Relaxed structures: Fm-3m Ag(111) on R-3m RbPrSe2(0001)

9 cells of Ag(111) on 4 of RbPrSe2(0001), with [1-10] along [1-210]; the film is strained by +1.1% and +1.1% in the plane and −0.6% along its normal. The learned potential PET-MAD placed the film on the substrate, for up to three pairs of terminations. DFT then relaxed up to 6 Å on each side of the interface, with the rest of the substrate held and the rest of the film rigid, and the same atoms of each slab alone.

The interface (Ag45Pr12Rb12Se24), relaxed in r2SCAN+rVV10:
93
Lattice="-8.7556 0 0 4.3778 -7.5826 0 0 0 50.4" pbc="T T F"
Rb -2.218 -3.811 7.287
Rb -4.407 -0.019 7.287
Se -4.381 -5.056 9.346
Se -0.006 -5.057 9.311
Se -6.569 -1.265 9.346
Se -2.195 -1.266 9.311
Pr 2.205 -6.309 10.945
Pr 0.016 -2.518 10.945
Pr -2.21 -6.33 10.976
Pr -4.399 -2.538 10.976
Se -2.189 -3.791 12.603
Se 2.189 -3.791 12.603
Se -4.378 0 12.603
Se 0 0 12.603
Rb -4.378 -5.055 14.941
Rb 0 -5.055 14.941
Rb -6.567 -1.264 14.941
Rb -2.189 -1.264 14.941
Se -2.189 -6.319 17.28
Se 2.189 -6.319 17.28
Se -4.378 -2.527 17.28
Se 0 -2.527 17.28
Pr -2.189 -3.791 18.903
Pr 2.189 -3.791 18.903
Pr -4.378 0 18.903
Pr 0 0 18.903
Se -4.378 -5.055 20.525
Se 0 -5.055 20.525
Se -6.567 -1.264 20.525
Se -2.189 -1.264 20.525
Rb -2.189 -6.319 22.864
Rb 2.189 -6.319 22.864
Rb -4.378 -2.527 22.864
Rb 0 -2.527 22.864
Se -4.359 -7.571 25.185
Se -6.548 -3.778 25.184
Se -2.202 -3.798 25.179
Se -4.392 -0.008 25.18
Pr -4.395 -5.06 26.848
Pr 0.016 -5.043 26.797
Pr -2.173 -1.252 26.798
Pr -6.586 -1.27 26.852
Se -2.178 -6.307 28.423
Se 2.18 -6.322 28.395
Se -4.368 -2.516 28.424
Se -0.013 -2.534 28.398
Rb 0.025 -7.557 30.532
Rb -2.183 -3.779 30.538
Ag -2.252 -5.452 33.799
Ag -5.172 -5.443 33.754
Ag 0.658 -5.446 33.781
Ag -6.632 -2.917 33.755
Ag -3.718 -2.91 33.794
Ag -0.794 -2.916 33.8
Ag -8.092 -0.388 33.755
Ag -5.183 -0.394 33.836
Ag -2.257 -0.395 33.78
Ag -2.272 -7.127 36.12
Ag 0.663 -7.122 36.12
Ag 3.577 -7.122 36.098
Ag -3.725 -4.6 36.108
Ag -0.8 -4.598 36.117
Ag 2.119 -4.597 36.097
Ag -5.185 -2.079 36.12
Ag -2.26 -2.069 36.117
Ag 0.662 -2.067 36.102
Ag -3.695 -6.298 38.423
Ag -0.776 -6.298 38.423
Ag 2.142 -6.298 38.423
Ag -5.154 -3.771 38.423
Ag -2.235 -3.771 38.423
Ag 0.683 -3.771 38.423
Ag -6.613 -1.243 38.423
Ag -3.695 -1.243 38.423
Ag -0.776 -1.243 38.423
Ag -5.154 -5.459 40.754
Ag -2.235 -5.459 40.754
Ag 0.684 -5.459 40.754
Ag -6.613 -2.932 40.754
Ag -3.694 -2.932 40.754
Ag -0.776 -2.932 40.754
Ag -8.072 -0.404 40.754
Ag -5.153 -0.404 40.754
Ag -2.235 -0.404 40.754
Ag -2.236 -7.141 43.092
Ag 0.683 -7.141 43.092
Ag 3.601 -7.141 43.092
Ag -3.695 -4.613 43.092
Ag -0.777 -4.613 43.092
Ag 2.142 -4.613 43.092
Ag -5.154 -2.086 43.092
Ag -2.236 -2.086 43.092
Ag 0.683 -2.086 43.092

The strained slab of Fm-3m Ag(111) alone (Ag45), relaxed in r2SCAN+rVV10:
45
Lattice="-8.7556 0 0 4.3778 -7.5826 0 0 0 22.4" pbc="T T F"
Ag -5.174 -5.435 6.535
Ag -2.253 -5.436 6.536
Ag 0.665 -5.438 6.536
Ag -6.636 -2.908 6.536
Ag -3.717 -2.909 6.535
Ag -0.798 -2.908 6.537
Ag -8.091 -0.381 6.536
Ag -5.173 -0.382 6.536
Ag -2.254 -0.381 6.535
Ag -2.254 -7.125 8.872
Ag 0.666 -7.125 8.872
Ag 3.583 -7.122 8.872
Ag -3.714 -4.597 8.873
Ag -0.794 -4.596 8.872
Ag 2.123 -4.595 8.873
Ag -5.173 -2.069 8.872
Ag -2.259 -2.068 8.874
Ag 0.661 -2.067 8.873
Ag -3.715 -6.282 11.196
Ag -0.797 -6.282 11.196
Ag 2.122 -6.282 11.196
Ag -5.174 -3.755 11.196
Ag -2.256 -3.755 11.196
Ag 0.663 -3.755 11.196
Ag -6.634 -1.227 11.196
Ag -3.715 -1.227 11.196
Ag -0.797 -1.227 11.196
Ag -5.174 -5.443 13.527
Ag -2.255 -5.443 13.527
Ag 0.663 -5.443 13.527
Ag -6.633 -2.916 13.527
Ag -3.715 -2.916 13.527
Ag -0.796 -2.916 13.527
Ag -8.092 -0.388 13.527
Ag -5.174 -0.388 13.527
Ag -2.255 -0.388 13.527
Ag -2.256 -7.125 15.865
Ag 0.662 -7.125 15.865
Ag 3.581 -7.125 15.865
Ag -3.716 -4.597 15.865
Ag -0.797 -4.597 15.865
Ag 2.122 -4.597 15.865
Ag -5.175 -2.07 15.865
Ag -2.256 -2.07 15.865
Ag 0.662 -2.07 15.865
